Relaxed structures from a DFT study of Mo on W's site in WS2 (P63/mmc); 2H polytype, at the measured lattice

They can include metastable forms, forms that only their symmetry keeps from distorting, and reference structures, such as a clean host or a free molecule. Many lattices were held, and may come from another functional. Learned potentials proposed many of the starting structures, and made any amorphous part.

A supercell with the defect (1 Mo, 80 S and 39 W atoms), relaxed in r2SCAN:
120
Lattice="6.306 -10.9223 0 3.153 0 12.323 -11.0355 -8.1917 0" pbc="T T T"
S -3.156 -18.204 1.514
S -4.732 -15.473 1.514
S -1.579 -15.473 1.514
S -6.309 -12.742 1.514
S -3.156 -12.743 1.514
S -0.002 -12.742 1.514
S 3.151 -12.742 1.514
S -7.885 -10.012 1.514
S -4.732 -10.012 1.514
S -1.579 -10.012 1.514
S 1.574 -10.012 1.514
S 4.727 -10.012 1.514
S -6.309 -7.281 1.514
S -3.155 -7.281 1.514
S -0.003 -7.281 1.514
S 3.15 -7.281 1.514
S -4.732 -4.551 1.514
S -1.579 -4.551 1.514
S 1.574 -4.551 1.514
S -0.003 -1.82 1.514
W -4.732 -17.293 3.081
W -1.579 -17.293 3.081
W -6.308 -14.562 3.08
W -3.155 -14.563 3.081
W -0.002 -14.563 3.081
W -7.885 -11.832 3.08
W -4.732 -11.832 3.081
W -1.579 -11.832 3.081
W 1.574 -11.832 3.081
W 4.727 -11.832 3.081
W -9.461 -9.101 3.081
W -6.308 -9.102 3.081
W -3.155 -9.102 3.08
W -0.002 -9.102 3.081
W 3.151 -9.101 3.081
W -4.732 -6.371 3.08
W -1.579 -6.371 3.081
W 1.574 -6.371 3.081
W -3.155 -3.64 3.081
W -0.002 -3.64 3.081
S -3.155 -18.203 4.647
S -4.732 -15.473 4.647
S -1.579 -15.473 4.647
S -6.308 -12.742 4.647
S -3.155 -12.742 4.647
S -0.002 -12.742 4.648
S 3.151 -12.742 4.648
S -7.885 -10.012 4.647
S -4.732 -10.012 4.647
S -1.579 -10.012 4.647
S 1.574 -10.012 4.648
S 4.728 -10.012 4.647
S -6.308 -7.281 4.647
S -3.155 -7.281 4.647
S -0.002 -7.281 4.647
S 3.151 -7.281 4.647
S -4.731 -4.551 4.647
S -1.578 -4.55 4.648
S 1.575 -4.55 4.647
S -0.002 -1.82 4.648
S -1.571 -17.297 7.677
S -3.148 -14.563 7.676
S 0.005 -14.564 7.676
S 3.159 -14.563 7.675
S -4.728 -11.831 7.677
S -1.573 -11.833 7.676
S 1.58 -11.833 7.675
S 4.733 -11.832 7.675
S -6.299 -9.101 7.677
S -3.147 -9.101 7.676
S 0.005 -9.102 7.675
S 3.157 -9.103 7.674
S 6.31 -9.102 7.675
S -4.723 -6.371 7.676
S -1.57 -6.37 7.675
S 1.582 -6.373 7.675
S 4.734 -6.373 7.675
S 0.009 -3.639 7.676
S 3.158 -3.643 7.676
S 1.58 -0.909 7.676
W -1.572 -15.475 9.242
W 1.582 -15.473 9.242
W -3.15 -12.743 9.242
W 0.004 -12.743 9.242
W 3.157 -12.743 9.242
W -4.726 -10.008 9.242
W -1.571 -10.013 9.242
W 1.581 -10.013 9.242
W 4.733 -10.012 9.241
W 7.885 -10.016 9.242
W -6.298 -7.285 9.242
W -3.146 -7.28 9.242
W 0.005 -7.282 9.242
W 3.158 -7.283 9.242
W 6.311 -7.282 9.242
W 1.586 -4.552 9.241
W 4.73 -4.552 9.242
W -1.569 -4.55 9.242
W 0.007 -1.816 9.241
Mo 3.158 -1.821 9.242
S -1.571 -17.297 10.807
S -3.148 -14.563 10.808
S 0.005 -14.564 10.808
S 3.16 -14.563 10.808
S -4.727 -11.831 10.807
S -1.572 -11.833 10.809
S 1.581 -11.833 10.808
S 4.734 -11.832 10.808
S -6.299 -9.101 10.807
S -3.146 -9.101 10.809
S 0.005 -9.102 10.809
S 3.158 -9.103 10.809
S 6.31 -9.102 10.808
S -4.722 -6.371 10.808
S -1.569 -6.37 10.809
S 1.583 -6.372 10.808
S 4.735 -6.373 10.808
S 0.009 -3.638 10.807
S 3.159 -3.642 10.807
S 1.581 -0.909 10.807
